Relaxed surfaces of HoYCl6 (F222)

Miller indices refer to the conventional cell with roughly a = 7.5 Å, b = 10.9 Å, c = 23.5 Å. A slab's termination, or an adsorbate's site, needn't be the most stable one. Unless it was free, the lattice is the bulk crystal's, which may come from another functional.

A (110) slab (36 Cl, 6 Ho and 6 Y atoms), relaxed in r2SCAN+rVV10:
48
Lattice="6.6441 0 0 0 23.7822 0 0 0 24.4535" pbc="T T F"
Cl 2.852 3.14 7.342
Cl 6.006 14.73 7.305
Cl 3.396 8.145 7.671
Cl 0.053 9.681 7.662
Cl 0.268 5.898 7.807
Cl 3.571 11.907 7.809
Y 1.49 3.985 9.173
Y 1.254 7.897 9.181
Ho 4.577 9.933 9.167
Ho 4.767 13.814 9.169
Cl 5.791 3.614 10.391
Cl 2.45 14.216 10.353
Cl 5.775 11.867 10.534
Cl 2.44 5.958 10.582
Cl 5.738 8.116 10.676
Cl 2.44 9.744 10.667
Cl 5.478 20.007 10.732
Cl 2.137 21.643 10.733
Cl 2.327 17.853 10.78
Cl 5.656 23.763 10.784
Cl 2.229 2.113 10.874
Cl 5.558 15.644 10.867
Ho 0 1.927 12.227
Y 3.322 15.892 12.227
Y 3.322 19.82 12.227
Ho 0 21.816 12.227
Cl 4.415 2.113 13.58
Cl 1.086 15.644 13.587
Cl 4.317 17.853 13.673
Cl 1.166 20.007 13.722
Cl 4.507 21.643 13.72
Cl 0.988 23.763 13.669
Cl 0.906 8.116 13.778
Cl 4.204 9.744 13.786
Cl 4.205 5.958 13.871
Cl 0.869 11.867 13.92
Cl 0.853 3.614 14.062
Cl 4.194 14.216 14.101
Y 5.154 3.985 15.281
Y 5.39 7.897 15.272
Ho 2.067 9.933 15.287
Ho 1.877 13.814 15.284
Cl 6.376 5.898 16.646
Cl 3.073 11.907 16.644
Cl 3.248 8.145 16.782
Cl 6.591 9.681 16.792
Cl 3.792 3.14 17.111
Cl 0.638 14.73 17.148

A (110) slab with CO added as an adsorbate (1 C, 36 Cl, 6 Ho, 1 O and 6 Y atoms), relaxed in r2SCAN+rVV10 with the first 26 atoms held:
50
Lattice="6.6441 0 0 0 23.7822 0 0 0 24.4535" pbc="T T F"
Cl 2.852 3.14 6.092
Cl 6.006 14.73 6.055
Cl 3.396 8.145 6.421
Cl 0.053 9.681 6.412
Cl 0.268 5.898 6.557
Cl 3.571 11.907 6.559
Y 1.49 3.985 7.923
Y 1.254 7.897 7.931
Ho 4.577 9.933 7.917
Ho 4.767 13.814 7.919
Cl 5.791 3.614 9.141
Cl 2.45 14.216 9.103
Cl 2.44 5.958 9.332
Cl 5.775 11.867 9.284
Cl 5.738 8.116 9.426
Cl 2.44 9.744 9.417
Cl 2.327 17.853 9.53
Cl 5.478 20.007 9.482
Cl 2.137 21.643 9.483
Cl 5.656 23.763 9.534
Cl 2.229 2.113 9.624
Cl 5.558 15.644 9.617
Ho 0 1.927 10.977
Y 3.322 15.892 10.977
Y 3.322 19.82 10.977
Ho 0 21.816 10.977
Cl 1.09 15.618 12.338
Cl 4.441 1.978 12.407
Cl 4.31 17.856 12.429
Cl 0.993 23.765 12.434
Cl 4.29 5.934 12.544
Cl 0.964 8.038 12.52
Cl 4.262 9.7 12.526
Cl 1.169 20.015 12.478
Cl 4.511 21.64 12.476
Cl 0.91 11.804 12.629
Cl 0.782 3.744 12.67
Cl 4.203 14.21 12.84
Y 5.086 3.936 14.048
Y 5.436 7.831 13.999
Ho 2.114 9.874 14.009
Ho 1.884 13.755 14.004
Cl 6.328 5.822 15.438
Cl 3.11 11.865 15.356
C 6.461 2.21 15.519
Cl 3.291 8.091 15.507
Cl 6.639 9.624 15.516
Cl 3.329 3.391 15.687
Cl 0.61 14.619 15.872
O 0.323 1.445 16.163

A (110) slab with CO added as an adsorbate (1 C, 36 Cl, 6 Ho, 1 O and 6 Y atoms), relaxed in r2SCAN+rVV10 with the first 26 atoms held:
50
Lattice="6.6441 0 0 0 23.7822 0 0 0 24.4535" pbc="T T F"
Cl 2.852 3.14 6.092
Cl 6.006 14.73 6.055
Cl 3.396 8.145 6.421
Cl 0.053 9.681 6.412
Cl 0.268 5.898 6.557
Cl 3.571 11.907 6.559
Y 1.49 3.985 7.923
Y 1.254 7.897 7.931
Ho 4.577 9.933 7.917
Ho 4.767 13.814 7.919
Cl 5.791 3.614 9.141
Cl 2.45 14.216 9.103
Cl 2.44 5.958 9.332
Cl 5.775 11.867 9.284
Cl 5.738 8.116 9.426
Cl 2.44 9.744 9.417
Cl 2.327 17.853 9.53
Cl 5.478 20.007 9.482
Cl 2.137 21.643 9.483
Cl 5.656 23.763 9.534
Cl 2.229 2.113 9.624
Cl 5.558 15.644 9.617
Ho 0 1.927 10.977
Y 3.322 15.892 10.977
Y 3.322 19.82 10.977
Ho 0 21.816 10.977
Cl 4.424 2.167 12.33
Cl 1.107 15.843 12.43
Cl 4.327 17.853 12.435
Cl 0.982 23.761 12.426
Cl 0.949 8.197 12.528
Cl 4.252 9.859 12.539
Cl 1.171 20.012 12.479
Cl 4.51 21.638 12.476
Cl 4.233 6.049 12.603
Cl 0.946 11.922 12.575
Cl 4.086 14.073 12.697
Cl 0.872 3.632 12.791
Y 5.182 4.07 14
Y 5.425 7.993 14.006
Ho 2.102 10.042 14.017
Ho 1.759 13.898 14.058
Cl 6.417 5.975 15.36
Cl 3.286 8.251 15.519
Cl 6.62 9.779 15.521
Cl 2.986 12.035 15.452
C 3.125 15.627 15.478
Cl 0.002 14.429 15.68
Cl 3.836 3.231 15.846
O 3.651 16.406 16.086
